Relaxed point defects in MgZrS3 (R-3)

Each is one defect in a periodic cell, named by the atoms that it adds and removes. Nearby atoms may have rearranged, and its site needn't be the most stable one. Unless it was free, the lattice is the bulk crystal's, which may come from another functional.

One S vacancy (Mg14S41Zr14, net moment 0.8 μB), relaxed in r2SCAN+rVV10:
69
Lattice="3.2144 9.2792 -5.848 -6.4289 7.4234 5.848 9.6433 1.8558 5.848" pbc="T T T"
Zr 2.978 9.287 -3.244
S 8.551 10.984 -1.452
S 2.026 3.792 -1.41
S 2.401 7.583 -1.425
S 2.289 10.971 -1.425
S -0.947 13.061 -1.445
Mg 0.037 7.425 -0.301
Mg 3.24 13.003 -0.306
Mg 6.572 7.208 -0.122
Mg 0.036 3.687 0.347
Mg 9.597 9.189 0.253
Mg -0.007 14.816 0.286
Mg 3.061 9.316 0.443
S 4.205 3.788 1.337
S 1.051 5.741 1.447
S 4.459 7.422 1.406
S 7.324 9.175 1.365
S 10.56 11.229 1.384
S 4.302 11.266 1.415
S 1.221 12.917 1.438
S 4.153 14.759 1.429
S 1.266 1.764 1.527
S -2.039 7.343 1.457
S 0.859 9.193 1.456
S -2.161 11.287 1.453
S 7.636 12.976 1.466
S -2.238 14.785 1.484
S 7.473 5.627 1.559
Zr 6.483 11.172 2.725
Zr 3.219 16.694 2.749
Zr -3.246 5.516 2.759
Zr 9.682 5.549 2.79
Zr 3.188 5.722 2.784
Zr -0.006 11.169 2.755
Zr 3.414 2.157 2.885
Zr -0.082 7.414 3.103
Zr -3.192 13.004 3.079
Zr 3.245 12.972 3.077
Zr 9.756 12.951 3.115
Zr 6.457 7.463 3.154
S 2.28 3.817 4.356
S 8.702 3.794 4.445
S -1.219 5.621 4.416
S 5.206 5.666 4.397
S -4.29 7.239 4.407
S 2.119 7.318 4.414
S 8.616 7.297 4.407
S -0.967 9.383 4.421
S 5.477 9.392 4.391
S 2.028 11.174 4.382
S 8.46 11.163 4.386
S 5.382 12.838 4.398
S -1.027 12.882 4.392
S 2.219 14.914 4.368
S 5.2 16.747 4.4
Mg 6.383 3.745 5.547
Mg -3.247 9.227 5.479
Mg 6.448 14.849 5.54
Mg 3.24 9.289 5.57
Mg 0.08 11.11 6.1
Mg 6.443 11.128 6.133
Mg 3.207 5.571 6.161
S 7.413 5.457 7.302
S 4.258 7.577 7.291
S 1.201 9.212 7.307
S 4.179 11.045 7.319
S 4.425 14.788 7.319
S -2.233 7.564 7.377
Zr 3.202 9.279 8.958
